Computed properties of Ba5SrTiO8 (Immm)

Ba5SrTiO8 was derived from Sr6TiO8 (Fm-3m; itself a constructed crystal) by replacing 83.3% of the Sr by Ba in an ordered pattern.

How was it computed?
We optimised the atoms and lattice with plane-wave HSE06 in VASP, keeping the symmetry. For comparison we relaxed it with r2SCAN (VASP) and the machine-learned potential SevenNet-l3i5+D3(BJ).

Computing times, on virtual CPUs of a shared Intel Xeon server
Method | k-points | One run
HSE06 (VASP) | 2×2×2 | 7.8 min on 16 CPUs
r2SCAN (VASP) | 5×5×5 | 4 min on 8 CPUs
OFR2 (VASP) | 5×5×5 | 14 min on 2 CPUs
HSEsol (VASP) | 2×2×2 | 5.2 min on 12 CPUs
HSE06+BSE (VASP) | 4×4×4 | 52 min on 16 CPUs
SevenNet-l3i5+D3(BJ) | n/a | under 1 s on 1 CPU
One run is the wall time to compute the 15-atom cell from scratch, at fixed geometry with those k-points, plus any analysis of its bands, orbitals and charges, which differs between methods. Semilocal runs correct the energies, forces and stresses of HSE06 (VASP) and HSEsol (VASP) for a coarse k-mesh, and a single run's time leaves them out. The time of a method with +BSE in its name includes its semilocal bands and screening, but not the run whose gap it borrows.

A machine-learned potential finds that this structure, once disturbed, distorts and gains at least 26 meV per atom. The HSE06 k-mesh is coarse, which can put its gap about 0.05 eV off.

Where are the atoms?
data_Ba5SrTiO8
_symmetry_space_group_name_H-M 'Immm'
_symmetry_Int_Tables_number 71
_cell_length_a 7.378
_cell_length_b 7.539
_cell_length_c 10.488
_cell_angle_alpha 90
_cell_angle_beta 90
_cell_angle_gamma 90
loop_
_atom_site_label
_atom_site_fract_x
_atom_site_fract_y
_atom_site_fract_z
O1 0.5 0 0.2432
O2 0.1987 0.1922 0
O3 0 0 0.1922
Ti1 0 0 0
Ba1 0.25 0.25 0.25
Sr1 0.5 0 0
Ba2 0 0.5 0

What does the calculation predict?
Property | HSE06 | r2SCAN | SevenNet-l3i5+D3(BJ)
Band gap (eV) | 3.49 | 2.52 | n/a
Formation energy (eV/atom) | −2.771 | −2.949 | −2.706
Volume per atom (Å³) | 19.44 | 19.61 | 19.93
Bulk modulus (GPa) | n/a | n/a | 76
Harmonic-mean electron mass (m_e) | 0.642 | 0.652 | n/a
Harmonic-mean hole mass (m_e) | 1.07 | n/a | n/a

In HSE06 the gap is direct; the valence edge is mainly O p; the conduction edge is mainly O p and Ba d. Excitons were added by the Bethe-Salpeter equation (HSE06+BSE, in VASP), on r2SCAN bands moved rigidly to the gap of HSE06. The equation's k-mesh and limited bands can put its refractive index 5% off, or 10% near the absorption edge. HSE06's gap is often 1 to 3 eV too narrow in a wide-gap crystal, and about 1 eV in a thin film, which puts the excitons too low by as much, and an index up to 15% too high. In HSE06+BSE, the mean refractive index at 589 nm is 2.09.

What is known of its stability?
At 0 K, SevenNet-l3i5+D3(BJ) finds it unstable, with imaginary vibration at the zone centre (down to 105i cm⁻¹).